Relaxed surfaces of TaHf3C4 (R-3m)

Miller indices refer to the conventional cell with roughly a = 3.2 Å, c = 31.8 Å. A slab's termination, or an adsorbate's site, needn't be the most stable one. Unless it was free, the lattice is the bulk crystal's, which may come from another functional.

A (01-18) slab (16 C, 12 Hf and 4 Ta atoms), relaxed in RPBE:
32
Lattice="3.2707 0 0 0 13.0983 0 0 0 22.0299" pbc="T T F"
C 0 3.321 7.483
C 0 9.729 7.541
C 0 13.081 7.48
Hf 1.635 1.657 7.572
Hf 1.635 4.964 7.634
C 0 6.636 7.583
Hf 1.635 11.432 7.599
Ta 1.635 8.183 7.767
Hf 0 0.013 9.846
C 1.635 1.666 9.81
C 1.635 11.454 9.839
Hf 0 3.313 9.855
C 1.635 4.983 9.858
Ta 0 6.537 9.928
C 1.635 8.151 9.85
Hf 0 9.837 9.919
Hf 1.635 1.659 12.111
Ta 1.635 4.958 12.102
C 0 0.041 12.191
C 0 3.345 12.18
C 0 6.512 12.172
Hf 1.635 8.183 12.175
C 0 9.83 12.22
Hf 1.635 11.483 12.184
Ta 0 3.313 14.263
Hf 0 0.063 14.431
C 1.635 4.859 14.447
Hf 0 6.532 14.396
C 1.635 1.766 14.488
C 1.635 8.175 14.546
Hf 0 9.839 14.458
C 1.635 11.513 14.55

A (01-18) slab with H added as an adsorbate (32 C, 1 H, 24 Hf and 8 Ta atoms), relaxed in RPBE with the first 32 atoms held:
65
Lattice="6.5415 0 0 0 13.0983 0 0 0 22.0299" pbc="T T F"
C 0 3.321 6.233
C 3.271 3.321 6.233
C 0 13.081 6.23
C 3.271 13.081 6.23
Hf 1.635 1.657 6.322
Hf 4.906 1.657 6.322
C 0 6.636 6.333
C 3.271 6.636 6.333
C 0 9.729 6.291
C 3.271 9.729 6.291
Hf 1.635 11.432 6.349
Hf 4.906 11.432 6.349
Hf 1.635 4.964 6.384
Hf 4.906 4.964 6.384
Ta 1.635 8.183 6.517
Ta 4.906 8.183 6.517
Hf 0 0.013 8.596
Hf 3.271 0.013 8.596
C 1.635 1.666 8.56
C 4.906 1.666 8.56
Hf 0 3.313 8.605
Hf 3.271 3.313 8.605
C 1.635 4.983 8.608
C 4.906 4.983 8.608
C 1.635 8.151 8.6
C 4.906 8.151 8.6
C 1.635 11.454 8.589
C 4.906 11.454 8.589
Ta 0 6.537 8.678
Ta 3.271 6.537 8.678
Hf 0 9.837 8.669
Hf 3.271 9.837 8.669
Hf 1.635 1.663 10.86
Hf 4.906 1.672 10.852
C 0.001 3.347 10.928
C 3.27 3.347 10.928
Ta 1.635 4.958 10.855
Ta 4.906 4.957 10.853
C 0 6.509 10.922
C 3.27 6.509 10.922
Hf 1.635 8.175 10.92
Hf 4.906 8.169 10.91
Hf 1.635 11.478 10.937
Hf 4.906 11.485 10.931
C 0.004 0.039 10.955
C 3.267 0.039 10.955
C 0.002 9.83 10.979
C 3.268 9.83 10.979
Ta 0.004 3.324 13.01
Ta 3.267 3.324 13.01
Hf 0.002 6.52 13.142
Hf 3.269 6.52 13.142
Hf 3.302 0.106 13.168
Hf 6.51 0.106 13.168
C 1.635 1.778 13.237
C 4.906 1.772 13.238
C 1.635 4.864 13.189
C 4.906 4.864 13.193
Hf 3.301 9.798 13.187
Hf 6.511 9.798 13.187
C 1.635 8.168 13.298
C 4.906 8.173 13.286
C 4.906 11.516 13.302
C 1.635 11.527 13.356
H 1.635 11.317 14.466
